Relaxed point defects in TiO2 (C2/m)

Each is one defect in a periodic cell, named by the atoms that it adds and removes. Nearby atoms may have rearranged, and its site needn't be the most stable one. Unless it was free, the lattice is the bulk crystal's, which may come from another functional.

One Ti vacancy (O120Ti59, charge -4), loosely relaxed in r2SCAN:
179
Lattice="6.1167 -9.3801 -0.0031 6.1167 9.3801 -0.0031 -1.8269 0 18.6484" pbc="T T T"
O 4.166 -5.631 0.011
O 4.177 -1.898 0.012
O 10.29 0.001 0.009
O 4.176 1.901 0.012
O 4.166 5.634 0.011
Ti 4.364 -5.627 1.839
Ti 7.956 -5.625 1.753
Ti 7.951 -1.869 1.753
Ti 1.836 0.002 1.762
Ti 10.481 0.002 1.839
Ti 7.951 1.873 1.753
Ti 4.364 5.631 1.839
Ti 7.956 5.629 1.754
Ti 4.357 -1.864 1.853
Ti 4.358 1.869 1.853
O 6.144 -5.615 1.974
O 6.141 -1.861 1.988
O 0.024 0.001 1.98
O 3.936 0.002 2.036
O 6.141 1.864 1.988
O 6.144 5.617 1.974
O 3.96 -3.757 2.095
O 8.254 -3.744 2.15
O 2.133 -1.883 2.129
O 10.081 -1.874 2.092
O 8.268 0.002 2.147
O 2.133 1.887 2.131
O 10.081 1.878 2.092
O 3.959 3.76 2.095
O 8.254 3.747 2.15
O 4.015 -5.629 3.987
O 3.983 -1.9 3.975
O 2.152 0.001 4.018
O 10.168 0.002 3.984
O 3.983 1.903 3.975
O 4.015 5.633 3.987
O 6.14 -7.476 4.076
O 2.19 -3.763 4.065
O 6.138 -3.738 4.088
O 8.328 -1.878 4.062
O 6.159 0.002 4.147
O 8.328 1.88 4.063
O 6.138 3.742 4.088
O 2.19 3.766 4.065
O 6.14 7.48 4.077
Ti 4.339 -3.748 4.424
Ti 7.895 -3.741 4.375
Ti 1.79 -1.874 4.398
Ti 10.473 -1.871 4.424
Ti 7.875 0.001 4.392
Ti 1.789 1.876 4.397
Ti 10.473 1.875 4.424
Ti 7.895 3.743 4.375
Ti 4.338 3.751 4.424
Ti 4.299 0.001 4.531
O 4.372 -7.505 6.189
O 4.345 -3.79 6.178
O 7.918 -3.738 6.197
O 1.79 -1.878 6.195
O 4.13 0.001 6.152
O 7.979 0.001 6.199
O 1.79 1.88 6.194
O 7.919 3.741 6.197
O 4.345 3.793 6.178
O 4.371 7.509 6.189
Ti 4.348 -3.716 8.05
Ti 8.043 -3.747 7.997
Ti 2.068 -1.799 7.999
Ti 8.004 0.002 8.006
Ti 2.065 1.801 7.997
Ti 8.043 3.749 7.997
Ti 4.402 -7.504 8.059
O 3.902 -5.641 8.097
O 3.885 -1.966 8.113
O 10.098 0.002 8.131
O 3.884 1.969 8.114
Ti 4.348 3.718 8.051
O 3.902 5.644 8.097
Ti 4.402 7.508 8.058
O 2.238 -3.784 8.423
O 8.404 -1.872 8.421
O 8.404 1.875 8.422
O 2.238 3.786 8.423
O 6.18 -7.449 8.51
O 6.181 -3.742 8.497
O 2.061 0.001 8.515
O 6.182 3.743 8.497
O 6.18 7.452 8.51
O 6.306 0.002 8.575
O 4.242 -7.458 10.193
O 4.24 -3.775 10.196
O 4.24 3.777 10.196
O 4.242 7.461 10.193
O 8.154 -3.744 10.275
O 2.034 -1.886 10.279
O 8.265 0.002 10.323
O 2.034 1.889 10.282
O 8.154 3.748 10.275
O 4.194 0.002 10.448
Ti 5.986 0.001 10.404
O 6.51 -1.877 10.549
Ti 6.05 -7.509 10.565
O 6.502 -5.609 10.569
Ti 2.374 -3.761 10.643
Ti 6.054 -3.739 10.579
O 0.295 0.001 10.578
Ti 2.4 0.002 10.615
O 6.511 1.88 10.551
Ti 6.054 3.74 10.579
Ti 2.373 3.765 10.644
O 6.503 5.612 10.568
Ti 6.05 7.511 10.563
Ti 8.497 -1.854 10.659
Ti 8.498 1.858 10.659
O 6.055 -7.471 12.45
O 2.486 -3.758 12.446
O 6.203 0.001 12.408
O 2.486 3.762 12.447
O 6.056 7.474 12.449
O 6.065 -3.742 12.453
O 8.618 -1.906 12.457
O 2.325 0.001 12.456
O 8.619 1.91 12.456
O 6.065 3.746 12.453
Ti 6.085 0.001 14.115
Ti 6.066 -3.743 14.21
Ti -0.049 -1.876 14.204
Ti 2.506 0.002 14.234
Ti -0.05 1.879 14.205
Ti 6.066 3.746 14.21
Ti 2.508 -3.747 14.266
Ti 8.63 -1.876 14.272
Ti 8.63 1.879 14.272
Ti 2.508 3.751 14.267
O 4.268 -3.746 14.543
O 4.27 0.001 14.45
O 4.269 3.748 14.543
O 4.272 -7.493 14.554
O 6.393 -5.622 14.634
O 8.21 -3.754 14.57
O 2.084 -1.88 14.567
O 6.402 -1.874 14.626
O 0.259 0.001 14.636
O 8.226 0.002 14.565
O 2.085 1.883 14.566
O 6.403 1.877 14.625
O 8.21 3.758 14.569
O 6.394 5.625 14.634
O 4.272 7.495 14.553
O 2.144 -3.751 16.477
O 6.435 -3.745 16.519
O 0.321 -1.878 16.53
O 8.264 -1.876 16.473
O 2.135 0.002 16.483
O 6.452 0.002 16.543
O 0.321 1.881 16.529
O 8.263 1.879 16.473
O 6.435 3.748 16.519
O 2.145 3.755 16.476
O 4.255 -5.623 16.649
O 4.254 -1.857 16.632
O 10.37 0.002 16.638
O 4.254 1.861 16.632
O 4.255 5.627 16.649
Ti 6.035 -5.623 16.799
Ti 6.031 -1.862 16.792
Ti -0.083 0.001 16.805
Ti 6.031 1.865 16.792
Ti 6.035 5.626 16.8
Ti 2.444 -5.625 16.884
Ti 2.443 -1.871 16.889
Ti 8.563 0.002 16.883
Ti 2.443 1.874 16.889
Ti 2.444 5.629 16.884
O 6.23 -5.614 18.615
O 6.219 -1.878 18.616
O 0.101 0.003 18.616
O 6.219 1.881 18.616
O 6.23 5.616 18.615

One Ti vacancy (O120Ti59, charge -3, atomic moments summing to 0.8 μB), loosely relaxed in r2SCAN:
179
Lattice="6.1167 -9.3801 -0.0031 6.1167 9.3801 -0.0031 -1.8269 0 18.6484" pbc="T T T"
O 4.16 -5.637 0.011
O 4.187 -1.884 0
O 10.28 0.001 0.014
O 4.187 1.887 0
O 4.159 5.64 0.011
Ti 7.948 -5.625 1.747
Ti 7.948 5.628 1.748
Ti 4.357 -5.634 1.831
Ti 4.354 -1.882 1.821
Ti 7.939 -1.87 1.752
Ti 1.828 0.002 1.75
Ti 10.473 0.002 1.833
Ti 4.354 1.886 1.821
Ti 7.939 1.874 1.752
Ti 4.357 5.638 1.831
O 6.137 -5.63 1.977
O 6.131 -1.84 2.022
O 0.018 0.001 1.988
O 6.131 1.842 2.021
O 6.137 5.633 1.977
O 3.959 -3.76 2.098
O 2.141 -1.878 2.136
O 10.066 -1.869 2.104
O 3.953 0.002 2.082
O 2.141 1.881 2.136
O 10.066 1.873 2.104
O 3.959 3.763 2.097
O 8.245 -3.745 2.155
O 8.241 0.002 2.174
O 8.245 3.748 2.155
O 4.008 -5.63 3.993
O 3.99 -1.891 3.973
O 2.178 0.001 4.05
O 10.122 0.002 4.009
O 3.99 1.895 3.973
O 4.008 5.634 3.992
O 6.137 -7.49 4.089
O 2.192 -3.757 4.073
O 6.137 -3.746 4.088
O 8.314 -1.874 4.077
O 8.314 1.877 4.076
O 6.137 3.75 4.088
O 2.192 3.76 4.073
O 6.137 7.494 4.089
Ti 4.312 0.002 4.345
O 6.11 0.002 4.296
Ti 4.342 -3.757 4.425
Ti 7.895 -3.746 4.38
Ti 1.784 -1.882 4.397
Ti 10.47 -1.879 4.433
Ti 7.941 0.001 4.417
Ti 1.784 1.884 4.397
Ti 10.469 1.882 4.434
Ti 7.895 3.748 4.38
Ti 4.342 3.761 4.425
O 4.135 0.002 6.128
O 4.366 -7.498 6.191
O 4.347 -3.783 6.177
O 7.918 -3.743 6.197
O 1.834 -1.836 6.194
O 8.007 0.002 6.191
O 1.833 1.839 6.194
O 7.918 3.746 6.197
O 4.347 3.787 6.177
O 4.367 7.501 6.191
Ti 8.044 -3.747 8
Ti 2.068 -1.804 8.015
Ti 8.006 0.002 8.036
Ti 2.068 1.808 8.015
Ti 8.044 3.75 7.999
Ti 4.404 -7.503 8.065
O 3.905 -5.638 8.096
Ti 4.353 -3.717 8.054
O 3.89 -1.962 8.106
O 10.104 0.002 8.128
O 3.89 1.967 8.106
Ti 4.353 3.722 8.054
O 3.904 5.642 8.096
Ti 4.404 7.508 8.065
O 2.242 -3.783 8.421
O 8.406 -1.873 8.415
O 8.406 1.877 8.415
O 2.241 3.786 8.421
O 6.183 -7.446 8.507
O 6.184 -3.742 8.496
O 2.074 0.002 8.51
O 6.303 0.002 8.545
O 6.184 3.745 8.496
O 6.183 7.449 8.507
O 4.244 -7.461 10.189
O 4.242 -3.773 10.193
O 4.242 3.777 10.192
O 4.243 7.464 10.189
O 8.156 -3.743 10.274
O 2.038 -1.886 10.278
O 8.258 0.002 10.288
O 2.038 1.89 10.278
O 8.157 3.747 10.274
O 4.197 0.002 10.434
Ti 5.983 0.001 10.408
O 6.511 -1.875 10.54
O 6.511 1.878 10.541
Ti 6.052 -7.508 10.565
O 6.505 -5.609 10.566
Ti 2.377 -3.762 10.646
Ti 6.054 -3.738 10.583
O 0.306 0.002 10.572
Ti 2.398 0.002 10.62
Ti 6.054 3.74 10.583
Ti 2.376 3.766 10.646
O 6.505 5.612 10.566
Ti 6.052 7.509 10.565
Ti 8.497 -1.856 10.659
Ti 8.497 1.86 10.659
O 6.058 -7.473 12.448
O 2.486 -3.759 12.446
O 6.2 0.001 12.395
O 2.486 3.762 12.446
O 6.058 7.476 12.447
O 6.068 -3.739 12.452
O 8.616 -1.894 12.453
O 2.331 0.002 12.455
O 8.616 1.897 12.453
O 6.068 3.742 12.451
Ti 6.086 0.001 14.106
Ti 6.066 -3.742 14.21
Ti -0.049 -1.877 14.202
Ti 2.511 0.002 14.235
Ti -0.049 1.879 14.202
Ti 6.066 3.744 14.21
Ti 2.51 -3.751 14.266
Ti 8.632 -1.874 14.271
Ti 8.632 1.877 14.271
Ti 2.51 3.754 14.266
O 4.274 0.001 14.448
O 4.269 -3.75 14.542
O 4.269 3.752 14.542
O 4.272 -7.494 14.552
O 6.394 -5.622 14.635
O 8.21 -3.752 14.57
O 2.086 -1.88 14.568
O 6.4 -1.872 14.627
O 0.256 0.001 14.639
O 8.223 0.001 14.567
O 2.086 1.883 14.568
O 6.4 1.874 14.627
O 8.211 3.754 14.57
O 6.394 5.624 14.635
O 4.273 7.495 14.552
O 2.145 -3.752 16.476
O 6.434 -3.745 16.52
O 0.321 -1.877 16.53
O 8.261 -1.875 16.473
O 2.137 0.002 16.474
O 6.452 0.002 16.546
O 0.321 1.88 16.53
O 8.261 1.878 16.474
O 6.435 3.748 16.52
O 2.145 3.755 16.476
O 4.253 -1.858 16.618
O 10.368 0.002 16.647
O 4.253 1.861 16.618
O 4.253 -5.625 16.651
O 4.253 5.628 16.651
Ti 6.033 -5.624 16.795
Ti 6.029 -1.862 16.789
Ti -0.086 0.001 16.795
Ti 6.029 1.864 16.789
Ti 6.033 5.626 16.795
Ti 2.443 -5.627 16.88
Ti 2.445 -1.871 16.865
Ti 8.558 0.001 16.882
Ti 2.445 1.874 16.865
Ti 2.443 5.63 16.88
O 6.232 -5.617 18.615
O 6.2 -1.876 18.62
O 0.11 0.002 18.617
O 6.2 1.88 18.62
O 6.232 5.62 18.615

One interstitial Ti atom (O120Ti61, charge +4), loosely relaxed in r2SCAN:
181
Lattice="6.1167 -9.3801 -0.0031 6.1167 9.3801 -0.0031 -1.8269 0 18.6484" pbc="T T T"
O 4.162 -5.62 0.004
O 4.16 -1.88 0.004
Ti 1.811 -0.014 1.742
Ti 10.475 0.059 1.745
Ti 4.358 1.819 1.748
Ti 7.929 1.893 1.739
Ti 4.369 5.63 1.716
Ti 7.93 5.629 1.739
Ti 7.92 -5.664 1.751
Ti 4.347 -5.612 1.791
Ti 4.347 -1.89 1.791
Ti 7.921 -1.837 1.753
O 6.139 -5.6 1.997
O 6.139 -1.904 1.996
O 0.015 0.029 1.988
O 6.132 1.85 1.981
O 6.126 5.63 2
O 3.949 -3.751 2.144
O 3.969 -0.012 2.13
O 10.085 1.891 2.128
O 8.298 -3.752 2.231
O 2.138 -1.876 2.176
O 10.135 -1.88 2.207
O 8.289 0.003 2.176
O 2.171 1.875 2.18
O 4.018 3.759 2.211
O 8.255 3.755 2.171
O 3.966 -5.617 4.035
O 3.968 -1.884 4.034
O 6.124 -7.495 4.094
O 2.171 -3.751 4.108
O 8.293 -1.878 4.073
O 2.196 0.003 4.1
O 6.125 -0.006 4.091
O 10.118 0.039 4.062
O 4.003 1.839 4.063
O 8.311 1.875 4.096
O 6.149 3.723 4.062
O 2.177 3.756 4.078
O 6.149 7.535 4.063
O 6.081 -3.751 4.17
Ti 7.815 -3.752 4.192
Ti 10.509 -1.735 4.217
Ti 4.392 3.613 4.218
O 4.015 5.63 4.249
Ti 4.255 -3.75 4.432
Ti 1.812 -1.86 4.369
Ti 4.339 -0.044 4.425
Ti 7.876 0.003 4.363
Ti 1.759 1.875 4.367
Ti 10.454 1.923 4.422
Ti 7.928 3.739 4.367
O 4.353 -7.47 6.2
O 8.152 -3.751 6.205
O 4.271 -3.75 6.203
O 1.78 -1.875 6.201
O 4.354 -0.032 6.2
O 7.92 -0.021 6.201
O 1.805 1.897 6.204
O 4.393 3.839 6.175
O 7.894 3.755 6.198
Ti 3.865 5.628 6.176
O 4.392 7.419 6.175
Ti 4.365 -7.446 8.032
Ti 4.274 -3.751 8.033
Ti 1.894 -1.86 7.98
Ti 4.365 -0.054 8.031
Ti 7.983 0.011 7.972
Ti 1.867 1.867 7.976
Ti 8.009 3.737 7.977
O 4.014 5.629 8.039
O 3.894 -5.619 8.115
O 3.895 -1.883 8.115
O 10.05 0.03 8.07
O 3.933 1.848 8.074
Ti 7.902 -3.751 8.188
Ti 4.39 3.594 8.193
Ti 4.391 7.665 8.192
O 2.245 -3.751 8.371
O 6.135 -3.751 8.394
O 8.404 -1.886 8.362
O 2.263 0.007 8.364
O 8.379 1.871 8.36
O 2.287 3.764 8.365
O 6.173 -7.479 8.464
O 6.173 -0.023 8.464
O 6.183 3.706 8.476
O 6.183 7.553 8.476
O 4.232 0.004 10.15
O 4.241 3.751 10.148
O 4.241 7.508 10.147
O 4.232 -7.505 10.15
O 4.225 -3.751 10.158
O 8.142 -3.751 10.184
O 8.146 -0.004 10.248
O 2.016 -1.872 10.27
O 2.031 1.883 10.252
O 8.132 3.75 10.267
O 6.499 -5.61 10.526
O 6.499 -1.891 10.525
O 0.379 0.011 10.54
O 6.495 1.868 10.537
O 6.492 5.63 10.532
Ti 6.031 -7.51 10.635
Ti 6.031 0.007 10.635
Ti 2.378 -3.75 10.684
Ti 6.001 -3.751 10.686
Ti 8.474 -1.842 10.68
Ti 2.389 0.003 10.675
Ti 8.505 1.876 10.672
Ti 2.357 3.72 10.684
Ti 6.082 3.752 10.667
Ti 6.082 7.506 10.666
O 6.056 -7.484 12.447
O 2.481 -3.75 12.446
O 8.593 -1.893 12.434
O 2.484 0.009 12.439
O 6.054 -0.018 12.447
O 8.597 1.869 12.435
O 2.478 3.774 12.438
O 6.045 -3.75 12.473
O 6.057 3.751 12.461
O 6.058 7.509 12.46
Ti 6.054 -0.002 14.238
Ti -0.063 1.881 14.241
Ti 6.045 -3.75 14.279
Ti 2.499 -3.75 14.29
Ti -0.058 -1.87 14.261
Ti 8.624 -1.869 14.284
Ti 2.509 -0.004 14.28
Ti 8.625 1.884 14.277
Ti 2.508 3.749 14.288
Ti 6.058 3.75 14.259
O 4.267 -7.497 14.54
O 4.268 -0.003 14.542
O 4.266 3.747 14.538
O 4.267 7.51 14.535
O 6.397 -5.625 14.634
O 4.262 -3.75 14.557
O 8.227 -3.75 14.581
O 2.097 -1.874 14.562
O 6.397 -1.876 14.633
O 0.281 0.006 14.627
O 8.218 0.002 14.562
O 2.101 1.878 14.566
O 6.398 1.873 14.625
O 8.214 3.754 14.559
O 6.399 5.63 14.626
O 8.275 -1.874 16.447
O 2.148 -3.75 16.463
O 6.432 -3.75 16.495
O 0.321 -1.872 16.497
O 2.152 0.001 16.459
O 6.439 -0.002 16.504
O 0.322 1.881 16.507
O 8.268 1.879 16.456
O 2.159 3.754 16.451
O 6.438 3.752 16.494
O 10.385 0.006 16.628
O 4.268 1.875 16.636
O 4.272 5.631 16.621
O 4.268 -5.629 16.662
O 4.269 -1.872 16.663
Ti 6.045 -5.628 16.813
Ti 6.045 -1.872 16.815
Ti -0.069 0.007 16.805
Ti 8.589 0.004 16.824
Ti 2.472 1.876 16.828
Ti 6.048 1.872 16.802
Ti 2.482 5.63 16.797
Ti 6.055 5.63 16.801
Ti 2.467 -5.627 16.861
Ti 2.467 -1.873 16.861
O 6.267 -5.61 18.639
O 6.269 -1.888 18.64
O 0.123 0.001 18.624
O 8.459 -0.016 18.628
O 2.336 1.894 18.631
O 6.246 1.877 18.621
O 2.352 5.631 18.619
O 6.227 5.631 18.62

O in place of one Ti atom (O121Ti59, charge -2), loosely relaxed in r2SCAN:
180
Lattice="6.1167 -9.3801 -0.0031 6.1167 9.3801 -0.0031 -1.8269 0 18.6484" pbc="T T T"
O 4.17 -5.644 0.022
O 8.04 -1.903 -0.002
O 4.082 -1.787 0.018
O 1.675 -0.036 0.027
O 10.189 0.008 -0.004
O 4.106 1.801 0.027
O 4.171 5.634 0.025
O 0.581 0.73 0.551
O 0.049 -0.026 1.638
Ti 4.382 -5.637 1.848
Ti 7.972 -5.642 1.793
Ti 7.844 -1.892 1.808
Ti 4.221 -1.807 1.845
Ti 10.428 -0.017 1.814
Ti 7.86 1.887 1.805
Ti 7.976 5.64 1.79
Ti 4.243 1.814 1.854
Ti 4.389 5.628 1.851
O 6.163 -5.638 2.014
O 6.087 -1.952 1.97
O 6.101 1.947 1.986
O 6.165 5.637 2.015
O 4 -3.779 2.145
O 10.118 1.866 2.149
O 8.279 -3.744 2.211
O 10.127 -1.87 2.161
O 8.246 -0.005 2.151
O 8.28 3.741 2.209
O 4.011 3.781 2.157
O 2.231 -1.969 2.266
O 4.199 0.002 2.297
O 2.25 1.977 2.287
O 4.055 -5.643 4.029
O 10.138 0.001 3.989
O 4.059 5.646 4.032
O 6.171 -7.593 4.068
O 2.233 -3.767 4.14
O 6.169 -3.776 4.127
O 4.074 -1.89 4.066
O 8.336 -1.874 4.081
O 6.215 -0.011 4.129
O 4.087 1.889 4.081
O 8.33 1.873 4.079
O 6.169 3.783 4.129
O 6.166 7.622 4.052
Ti 1.832 -1.811 4.229
Ti 1.838 1.814 4.239
O 2.24 3.771 4.154
O 2.342 0.001 4.314
Ti 7.928 -3.767 4.365
Ti 4.368 -3.749 4.411
Ti 10.502 -1.875 4.389
Ti 4.409 -0.001 4.422
Ti 7.957 0.001 4.38
Ti 10.504 1.875 4.383
Ti 4.369 3.752 4.417
Ti 7.928 3.767 4.363
O 4.385 -7.519 6.185
O 4.391 -3.782 6.204
O 7.954 -3.715 6.22
O 1.825 -1.938 6.164
O 4.48 -0.006 6.228
O 7.969 -0.001 6.226
O 1.831 1.933 6.171
O 7.954 3.716 6.218
O 4.396 3.783 6.209
O 4.391 7.514 6.188
Ti 1.927 -1.883 7.902
Ti 1.927 1.877 7.91
Ti 4.393 -7.508 8.013
Ti 4.384 -3.755 8.026
Ti 8.045 -3.752 7.985
Ti 4.386 -0.003 8.026
Ti 8.044 -0.003 7.998
Ti 4.384 3.75 8.029
Ti 8.046 3.746 7.983
Ti 4.392 7.503 8.017
O 3.937 -5.639 8.119
O 3.933 -1.886 8.102
O 10.056 -0.003 8.118
O 3.935 1.878 8.104
O 3.937 5.633 8.123
O 2.288 -3.761 8.389
O 8.404 -1.876 8.401
O 2.288 -0.004 8.357
O 8.405 1.869 8.4
O 2.289 3.754 8.392
O 6.195 -7.505 8.472
O 6.193 -3.752 8.491
O 6.2 -0.005 8.512
O 6.194 3.743 8.492
O 6.195 7.498 8.471
O 4.257 -7.508 10.183
O 4.254 -3.756 10.187
O 4.252 -0.004 10.191
O 4.254 3.749 10.189
O 4.257 7.501 10.183
O 8.164 -3.757 10.277
O 2.047 -1.879 10.283
O 8.169 -0.004 10.281
O 2.047 1.87 10.283
O 8.166 3.749 10.276
O 6.51 -5.631 10.536
O 6.512 -1.88 10.55
O 0.392 -0.005 10.533
O 6.512 1.871 10.549
O 6.511 5.621 10.534
Ti 6.069 -7.509 10.601
Ti 6.063 -3.756 10.618
Ti 6.061 -0.005 10.621
Ti 6.064 3.745 10.616
Ti 6.07 7.497 10.595
Ti 2.402 -3.747 10.657
Ti 8.523 -1.882 10.662
Ti 2.399 -0.005 10.652
Ti 8.524 1.875 10.661
Ti 2.401 3.738 10.658
O 6.062 -7.505 12.446
O 2.487 -3.756 12.444
O 8.601 -1.882 12.446
O 2.481 -0.007 12.441
O 8.6 1.871 12.444
O 2.486 3.745 12.445
O 6.062 7.49 12.442
O 6.058 -3.761 12.457
O 6.059 -0.007 12.462
O 6.061 3.751 12.456
Ti 6.053 -3.756 14.24
Ti -0.06 -1.891 14.221
Ti 6.048 -0.008 14.242
Ti -0.062 1.875 14.229
Ti 6.053 3.741 14.238
Ti 2.495 -3.76 14.279
Ti 8.614 -1.885 14.285
Ti 2.489 -0.007 14.273
Ti 8.612 1.87 14.282
Ti 2.495 3.744 14.28
O 4.259 -7.5 14.535
O 4.251 -0.01 14.549
O 4.258 3.742 14.548
O 4.262 7.483 14.537
O 6.398 -5.634 14.617
O 4.258 -3.757 14.55
O 8.202 -3.761 14.554
O 2.082 -1.883 14.558
O 6.39 -1.883 14.619
O 0.264 -0.01 14.603
O 8.2 -0.008 14.557
O 2.08 1.867 14.555
O 6.388 1.868 14.616
O 8.202 3.746 14.554
O 6.399 5.619 14.617
O 2.132 -3.756 16.484
O 6.424 -3.76 16.51
O 0.304 -1.884 16.514
O 8.244 -1.885 16.469
O 2.102 -0.007 16.471
O 6.417 -0.007 16.511
O 0.297 1.865 16.511
O 8.243 1.873 16.463
O 2.129 3.74 16.485
O 6.421 3.743 16.507
O 10.34 -0.002 16.594
O 4.25 -5.634 16.656
O 4.239 -1.88 16.679
O 4.233 1.862 16.67
O 4.247 5.619 16.654
Ti 6.033 -5.641 16.843
Ti -0.13 -0.023 16.805
Ti 6.03 5.617 16.84
Ti 2.45 -5.634 16.902
Ti 2.436 -1.875 16.898
Ti 6.026 -1.892 16.859
Ti 8.532 -0.001 16.879
Ti 2.429 1.86 16.905
Ti 6.016 1.873 16.854
Ti 2.447 5.62 16.904
O 6.248 -5.63 18.632
O 6.204 1.894 18.642
O 6.243 5.618 18.628

O in place of one Ti atom (O121Ti59, charge -4), loosely relaxed in r2SCAN:
180
Lattice="6.1167 -9.3801 -0.0031 6.1167 9.3801 -0.0031 -1.8269 0 18.6484" pbc="T T T"
O 4.147 -5.616 0.004
O 4.179 -1.867 0.026
O 1.879 0.002 0.027
O 4.183 1.87 0.026
O 4.147 5.617 0.005
Ti 7.962 -5.622 1.738
Ti 7.963 5.625 1.74
Ti 4.368 -5.637 1.848
Ti 8.079 -1.804 1.766
Ti 1.843 0.002 1.845
Ti 8.079 1.807 1.769
Ti 4.369 5.64 1.849
O 6.163 -5.638 1.948
Ti 4.442 -1.878 1.872
Ti 4.442 1.883 1.873
O 6.164 5.639 1.948
O 6.192 -1.914 1.962
O 6.192 1.917 1.965
O 3.989 -3.74 2.137
O 3.952 0.002 2.131
O 3.988 3.743 2.137
O 8.237 -3.776 2.166
O 10.03 -1.972 2.187
O 2.157 -1.894 2.209
O 0.096 0.004 2.235
O 2.157 1.898 2.21
O 10.031 1.975 2.188
O 8.239 3.778 2.165
O 8.107 0.001 2.29
O 11.276 0.002 3.132
O 4.02 -5.645 4.003
O 4.038 -1.89 4.014
O 4.039 1.893 4.014
O 4.022 5.648 4.003
O 6.206 -7.328 4.136
O 2.252 -3.773 4.109
O 6.162 -3.79 4.096
O 8.251 -1.875 4.062
Ti 10.525 -1.677 4.138
O 2.2 0.001 4.107
O 6.047 0.001 4.077
Ti 10.524 1.679 4.136
O 8.249 1.877 4.06
O 2.254 3.775 4.111
O 6.163 3.794 4.096
O 6.207 7.331 4.132
Ti 7.939 -3.723 4.332
Ti 1.83 -1.918 4.345
Ti 1.83 1.921 4.346
Ti 7.94 3.725 4.333
Ti 4.371 -3.809 4.393
Ti 4.305 0.002 4.425
Ti 7.835 0 4.393
Ti 4.373 3.812 4.394
O 9.775 0.002 4.68
O 4.423 -7.379 6.085
O 4.426 7.381 6.085
O 4.369 -3.752 6.192
O 7.921 -3.754 6.194
O 1.848 -1.864 6.207
O 4.343 0.001 6.22
O 1.851 1.865 6.208
O 4.371 3.754 6.192
O 7.921 3.755 6.194
O 7.629 0.001 6.253
Ti 4.352 -7.495 7.82
Ti 4.352 7.497 7.82
O 10.001 0 7.949
Ti 4.347 -3.752 8.009
Ti 8.019 -3.749 7.961
Ti 1.888 -1.875 7.973
Ti 4.342 0.001 8.038
Ti 7.997 0 7.964
Ti 1.888 1.876 7.974
Ti 8.019 3.75 7.961
Ti 4.347 3.754 8.009
O 3.893 -5.613 8.108
O 3.907 -1.877 8.126
O 3.908 1.878 8.126
O 3.894 5.615 8.107
O 8.379 -1.879 8.335
O 8.379 1.879 8.336
O 6.155 -7.509 8.443
O 2.249 -3.748 8.38
O 2.252 0 8.391
O 2.249 3.749 8.38
O 6.155 7.509 8.443
O 6.158 -3.753 8.471
O 6.14 0 8.532
O 6.159 3.752 8.472
O 4.211 -7.52 10.174
O 4.217 -3.75 10.179
O 4.206 0 10.2
O 4.218 3.751 10.179
O 4.21 7.521 10.173
O 8.129 -3.753 10.253
O 2.01 -1.874 10.256
O 8.135 0 10.255
O 2.01 1.875 10.255
O 8.129 3.754 10.254
O 6.471 -5.63 10.513
O 6.477 -1.878 10.529
O 0.346 0 10.516
O 6.477 1.878 10.53
O 6.471 5.63 10.513
Ti 5.998 -7.505 10.554
Ti 6.028 -3.749 10.589
Ti 6.023 -0.001 10.603
Ti 6.028 3.747 10.59
Ti 5.998 7.504 10.554
Ti 2.362 -3.747 10.653
Ti 8.502 -1.877 10.655
Ti 2.352 0 10.662
Ti 8.502 1.877 10.655
Ti 2.363 3.747 10.653
O 6.046 -7.5 12.418
O 6.042 -3.765 12.434
O 2.46 -3.746 12.429
O 8.578 -1.9 12.428
O 2.455 0.001 12.436
O 6.028 -0.001 12.442
O 8.578 1.901 12.428
O 2.46 3.747 12.429
O 6.043 3.767 12.434
O 6.045 7.501 12.419
Ti 6.06 -3.754 14.213
Ti -0.053 -1.862 14.194
Ti 6.059 0.001 14.221
Ti -0.054 1.863 14.193
Ti 6.061 3.756 14.214
Ti 2.496 -3.751 14.281
Ti 8.614 -1.865 14.29
Ti 2.494 0.001 14.286
Ti 8.614 1.867 14.289
Ti 2.496 3.754 14.281
O 8.165 0.001 14.436
O 4.262 -7.512 14.512
O 4.259 -3.764 14.521
O 8.186 -3.756 14.504
O 2.08 -1.877 14.51
O 4.255 0 14.53
O 2.079 1.879 14.51
O 4.259 3.766 14.52
O 8.187 3.758 14.505
O 4.262 7.512 14.513
O 6.383 -5.636 14.606
O 6.368 -1.883 14.598
O 0.295 0.001 14.582
O 6.369 1.884 14.596
O 6.384 5.637 14.606
O 2.154 -3.75 16.44
O 8.25 -1.9 16.417
O 8.25 1.901 16.417
O 2.154 3.751 16.44
O 6.432 -3.761 16.491
O 0.345 -1.873 16.507
O 2.174 0.001 16.454
O 6.425 0.001 16.471
O 0.346 1.874 16.507
O 6.432 3.762 16.49
O 4.255 -5.638 16.638
O 4.263 -1.89 16.642
O 10.424 0.001 16.612
O 4.263 1.892 16.64
O 4.254 5.64 16.639
Ti 6.032 -5.643 16.794
Ti 6.048 -1.87 16.813
Ti 6.047 1.872 16.815
Ti 6.031 5.644 16.795
Ti 2.441 -5.635 16.895
Ti 2.456 -1.875 16.914
Ti -0.092 0.001 16.874
Ti 2.456 1.876 16.914
Ti 2.441 5.636 16.896
Ti 8.574 0.001 17.001
O 6.253 -5.64 18.596
O 6.251 -1.852 18.611
O 8.472 0.001 18.631
O 6.248 1.855 18.612
O 6.254 5.641 18.597
